Ga2At3 (I41/amd)

This crystal was built from Tl2At3 (I41/amd; itself a constructed crystal) by replacing Tl by Ga.

Method
Our DFT code relaxed the cell in PBEsol, with our DFT code's soft PAW datasets, plane waves to 620 eV, Gaussian smearing of 0.1 eV. A copy was also relaxed with the hybrid HSE06 (our DFT code), the machine-learned potential PET-MAD-S 1.6 and r2SCAN (VASP).

Computing times, on virtual CPUs of a shared AMD EPYC server
Method | k-points | One run
PBEsol (our DFT code) | 5×5×5 | 75 s on 1 CPU
MVS (VASP) | 5×5×5 | not given
r2SCAN (VASP) | 5×5×5 | not given
HSE03 (VASP) | 6×6×6 | not given
HSE06 (our DFT code) | 5×5×5 | 1.7 min on 16 CPUs
PET-MAD-S 1.6 | n/a | under 1 s on 1 CPU
One run is the wall time to compute the 10-atom cell from scratch, at fixed geometry with those k-points, plus any analysis of its bands, orbitals and charges, which differs between methods. HSE03 (VASP) takes its exact exchange from every second k-point along each axis.

Spin-orbit coupling splits the 6p bands of At by 2 eV or more, so the gaps, masses and densities of states of a method without it are rough. HSE06 tends to make a metal's bands too wide and its moments too large, so a GGA is often nearer to measurement. The density of states is a broadened average over interpolated bands, and can be 20% or more from the value at the Fermi level itself. A review of the runs doubts the density of states, as the k-mesh, or the interpolation on it, may be too coarse. A review of the runs doubts the density of states, as the k-points may have missed a band edge, or a crossing of bands.

Structure
{"space_group": "I41/amd (No. 141, origin choice 1)", "abc_angstrom": [6.505, 6.505, 16.444], "angles": [90, 90, 90], "sites": [["Ga", "8e", 0, 0, 0.2996], ["At", "4b", 0, 0, 0.5], ["At", "8c", 0, 0.25, 0.125]]}

Stability
At 0 K, PBEsol finds almost no stiffness against one strain.

Properties
Method | Formation energy (eV/atom) | Volume per atom (Å³) | Density of states at E_F (states/eV per atom) | Highest phonon at Γ (cm⁻¹)
PBEsol | −0.272 | 34.79 | 0.14 | 122
HSE06 | −0.470 | 37.69 | 0.11 | n/a
PET-MAD-S 1.6 | −0.283 | 37.69 | n/a | 122
r2SCAN | −0.341 | 37.74 | 0.14 | 107

It has no band gap in PBEsol, and the states at the Fermi level are mainly At p. It has none in HSE03 or HSE06 either. With 6×6×6 k-points in place of 5×5×5, PBEsol gives a formation energy of −0.294 eV/atom and a density of states at E_F of 0.09 states/eV per atom.